Relaxed structures: P-3m1 PdTe2(0001) on Pnma YScO3(110)

7 cells of PdTe2(0001) on 2 of YScO3(110), with [1-540] along [001]; the film is strained by +4.8% and +1.0% in the plane and −3.5% along its normal. The learned potential PET-MAD placed the film on the substrate, for up to three pairs of terminations. DFT then relaxed up to 6 Å on each side of the interface, with the rest of the substrate held and the rest of the film rigid, and the same atoms of each slab alone.

The strained slab of P-3m1 PdTe2(0001) alone (21 Pd and 42 Te atoms), relaxed in r2SCAN+rVV10:
63
Lattice="-10.8338 0 0 -5.4169 -9.7409 0 0 0 25.6" pbc="T T F"
Te -13.818 -8.791 6.529
Te -9.949 -7.399 6.529
Te -6.08 -6.008 6.529
Te -13.044 -4.616 6.529
Te -9.175 -3.225 6.528
Te -5.306 -1.833 6.529
Te -1.437 -0.442 6.529
Pd -11.466 -9.271 7.826
Pd -7.596 -7.879 7.826
Pd -3.727 -6.488 7.826
Pd -10.692 -5.096 7.826
Pd -6.823 -3.704 7.826
Pd -2.953 -2.313 7.826
Pd -9.918 -0.921 7.826
Te -5.254 -8.364 9.122
Te -12.219 -6.973 9.121
Te -8.35 -5.581 9.122
Te -4.481 -4.19 9.122
Te -11.445 -2.798 9.121
Te -7.576 -1.407 9.122
Te -3.707 -0.015 9.122
Te -13.721 -8.832 11.495
Te -9.852 -7.44 11.495
Te -5.983 -6.049 11.495
Te -12.948 -4.657 11.495
Te -9.078 -3.266 11.495
Te -5.209 -1.874 11.495
Te -1.34 -0.483 11.495
Pd -11.383 -9.303 12.797
Pd -7.513 -7.912 12.797
Pd -3.644 -6.52 12.797
Pd -10.609 -5.128 12.797
Pd -6.74 -3.737 12.797
Pd -2.87 -2.345 12.797
Pd -9.835 -0.954 12.797
Te -5.172 -8.385 14.097
Te -12.136 -6.994 14.097
Te -8.267 -5.602 14.097
Te -4.398 -4.211 14.097
Te -11.363 -2.819 14.097
Te -7.493 -1.428 14.097
Te -3.624 -0.036 14.097
Te -13.637 -8.876 16.479
Te -9.767 -7.485 16.479
Te -5.898 -6.093 16.479
Te -12.863 -4.702 16.479
Te -8.994 -3.31 16.479
Te -5.124 -1.919 16.479
Te -1.255 -0.527 16.479
Pd -11.29 -9.354 17.768
Pd -7.421 -7.963 17.768
Pd -14.386 -6.571 17.768
Pd -10.516 -5.18 17.768
Pd -6.647 -3.788 17.768
Pd -2.778 -2.397 17.768
Pd -9.743 -1.005 17.768
Te -5.07 -8.445 19.062
Te -12.034 -7.054 19.062
Te -8.165 -5.662 19.062
Te -4.296 -4.271 19.062
Te -11.26 -2.879 19.062
Te -7.391 -1.488 19.062
Te -3.522 -0.096 19.062

The interface (96 O, 21 Pd, 32 Sc, 42 Te and 32 Y atoms), relaxed in r2SCAN+rVV10:
223
Lattice="-10.8338 0 0 -5.4169 -9.7409 0 0 0 48" pbc="T T F"
O -10.13 -4.105 7.404
O -4.713 -4.105 7.404
O -7.39 -2.464 7.936
O -1.973 -2.464 7.936
Y -8.175 -4.501 7.97
Y -2.758 -4.501 7.97
O -12.35 -6.513 8.115
O -6.933 -6.513 8.115
Sc -10.997 -2.94 8.654
Sc -5.58 -2.94 8.654
Sc -13.678 -7.674 8.934
Sc -8.261 -7.674 8.934
O -14.912 -9.241 9.153
O -9.495 -9.241 9.153
O -9.041 -5.954 9.624
O -3.624 -5.954 9.624
Y -8.155 -1.246 9.635
Y -2.738 -1.246 9.635
O -11.982 -4.269 9.887
O -6.566 -4.269 9.887
Y -11.162 -6.281 10.049
Y -5.745 -6.281 10.049
O -9.281 -3.13 9.989
O -3.864 -3.13 9.989
O -11.468 -1.423 10.15
O -6.051 -1.423 10.15
O -12.437 -8.303 10.357
O -7.02 -8.303 10.357
Sc -10.714 -9.415 10.912
Sc -5.297 -9.415 10.912
Sc -8.237 -4.559 11.087
Sc -2.82 -4.559 11.087
O -9.135 -0.759 11.647
O -3.718 -0.759 11.647
O -10.085 -7.608 11.803
O -4.668 -7.608 11.803
Y -10.758 -2.71 11.882
Y -5.341 -2.71 11.882
O -12.532 -6.032 12.093
O -7.115 -6.032 12.093
O -9.825 -4.734 12.323
O -4.408 -4.734 12.323
O -7.456 -3.145 12.43
O -2.039 -3.145 12.43
Y -13.404 -8.085 12.464
Y -7.987 -8.085 12.464
O -6.439 -0.256 12.714
O -1.022 -0.256 12.714
Sc -10.834 -6.229 13.322
Sc -5.417 -6.229 13.322
Sc -8.125 -1.359 13.322
Sc -2.708 -1.359 13.322
O -9.809 -2.436 13.902
O -4.392 -2.436 13.902
O -14.244 -9.312 14.215
O -8.827 -9.312 14.215
Y -8.228 -4.419 14.184
Y -2.811 -4.419 14.184
O -11.859 -7.69 14.432
O -6.442 -7.69 14.432
O -9.151 -6.445 14.526
O -3.734 -6.445 14.526
O -11.536 -4.824 14.743
O -6.119 -4.824 14.743
Y -10.936 -9.716 14.774
Y -5.519 -9.716 14.774
O -7.1 -1.958 15.056
O -1.683 -1.958 15.056
Sc -13.542 -7.906 15.636
Sc -8.125 -7.906 15.636
Sc -10.834 -3.035 15.636
Sc -5.417 -3.035 15.636
O -9.151 -4.112 16.216
O -3.734 -4.112 16.216
Y -10.731 -6.095 16.498
Y -5.314 -6.095 16.498
O -10.132 -1.247 16.529
O -4.715 -1.247 16.529
O -12.517 -9.366 16.746
O -7.1 -9.366 16.746
O -15.225 -8.121 16.84
O -9.809 -8.121 16.84
O -12.84 -6.5 17.057
O -7.423 -6.5 17.057
Y -8.023 -1.652 17.088
Y -2.606 -1.652 17.088
O -11.859 -3.635 17.37
O -6.442 -3.635 17.37
Sc -10.834 -9.582 17.95
Sc -5.417 -9.582 17.95
Sc -8.125 -4.712 17.95
Sc -2.708 -4.712 17.95
O -9.808 -5.789 18.53
O -4.392 -5.789 18.53
Y -13.645 -7.772 18.812
Y -8.228 -7.772 18.812
O -8.827 -2.924 18.843
O -3.41 -2.924 18.843
O -6.442 -1.302 19.06
O -1.025 -1.302 19.06
O -9.151 -0.057 19.154
O -3.734 -0.057 19.154
O -11.536 -8.176 19.371
O -6.119 -8.176 19.371
Y -10.936 -3.328 19.402
Y -5.519 -3.328 19.402
O -12.517 -5.311 19.684
O -7.1 -5.311 19.684
Sc -10.834 -6.388 20.264
Sc -5.417 -6.388 20.264
Sc -8.125 -1.518 20.264
Sc -2.708 -1.518 20.264
O -14.569 -7.484 20.874
O -9.141 -7.473 20.88
Y -10.711 -9.386 21.147
Y -5.279 -9.401 21.15
O -10.166 -4.601 21.17
O -4.759 -4.594 21.161
O -7.123 -3.011 21.286
O -1.702 -2.997 21.304
O -9.833 -1.715 21.5
O -4.419 -1.705 21.491
Y -13.468 -5.04 21.677
Y -8.046 -5.047 21.683
O -7.397 -0.138 21.75
O -1.97 -0.134 21.757
O -11.832 -7.02 21.936
O -6.436 -6.979 21.943
Sc -10.937 -3.201 22.546
Sc -5.523 -3.178 22.499
Sc -13.431 -8.095 22.681
Sc -8.008 -8.095 22.681
O -15.156 -9.176 23.288
O -9.739 -9.164 23.269
O -14.196 -6.34 23.404
O -8.761 -6.331 23.448
O -12.001 -4.675 23.549
Y -8.42 -1.432 23.496
Y -2.979 -1.446 23.485
O -6.566 -4.623 23.616
O -9.236 -3.475 23.709
O -3.815 -3.488 23.664
Y -5.46 -6.569 23.948
Y -10.874 -6.564 23.953
O -6.314 -1.767 24.028
O -11.711 -1.805 24.062
O -12.208 -8.3 24.372
O -6.785 -8.326 24.366
Sc -8.321 -4.871 24.843
Sc -2.854 -4.876 24.819
Sc -5.488 -0.058 24.805
Sc -0.102 -0.1 24.844
O -9.473 -1.287 25.42
O -4.085 -1.296 25.357
Y -5.368 -3.237 25.547
O -4.629 -5.279 25.572
O -10.107 -5.233 25.619
Y -10.806 -3.156 25.766
O -12.863 -3.757 26.245
O -7.338 -3.878 26.305
Te -9.54 -7.978 27.934
Te -0.994 -0.843 27.946
Te -13.207 -9.328 28.038
Te -12.67 -5.081 28.034
Te -5.604 -6.585 28.086
Te -8.507 -3.697 28.064
Te -4.808 -2.306 28.367
Pd -15.643 -8.844 29.326
Pd -7.955 -6.062 29.297
Pd -11.11 -3.228 29.252
Pd -11.784 -7.465 29.364
Pd -4.094 -4.667 29.441
Pd -3.292 -0.402 29.405
Pd -7.165 -1.861 29.478
Te -10.323 -5.506 30.522
Te -7.158 -8.29 30.65
Te -14.077 -6.993 30.624
Te -9.571 -1.45 30.606
Te -6.424 -4.236 30.796
Te -2.597 -2.718 30.818
Te -5.621 -0.019 30.83
Te -13.426 -9.257 33.063
Te -9.556 -7.865 33.063
Te -5.687 -6.474 33.063
Te -12.652 -5.082 33.063
Te -8.783 -3.691 33.063
Te -4.913 -2.299 33.063
Te -1.044 -0.908 33.063
Pd -4.931 -8.786 34.365
Pd -11.895 -7.394 34.365
Pd -8.026 -6.003 34.365
Pd -4.157 -4.611 34.365
Pd -11.121 -3.22 34.365
Pd -7.252 -1.828 34.365
Pd -3.383 -0.436 34.365
Te -11.141 -9.703 35.666
Te -7.272 -8.312 35.666
Te -14.237 -6.92 35.666
Te -10.368 -5.529 35.666
Te -6.498 -4.137 35.666
Te -2.629 -2.746 35.666
Te -9.594 -1.354 35.666
Te -13.51 -9.213 38.047
Te -9.641 -7.821 38.047
Te -5.772 -6.429 38.047
Te -12.737 -5.038 38.047
Te -8.867 -3.646 38.047
Te -4.998 -2.255 38.047
Te -1.129 -0.863 38.047
Pd -5.023 -8.734 39.336
Pd -11.988 -7.343 39.336
Pd -8.118 -5.951 39.336
Pd -4.249 -4.56 39.336
Pd -11.214 -3.168 39.336
Pd -7.345 -1.777 39.336
Pd -3.475 -0.385 39.336
Te -11.244 -9.643 40.631
Te -7.374 -8.252 40.631
Te -14.339 -6.86 40.631
Te -10.47 -5.469 40.631
Te -6.601 -4.077 40.631
Te -2.731 -2.686 40.631
Te -9.696 -1.294 40.631
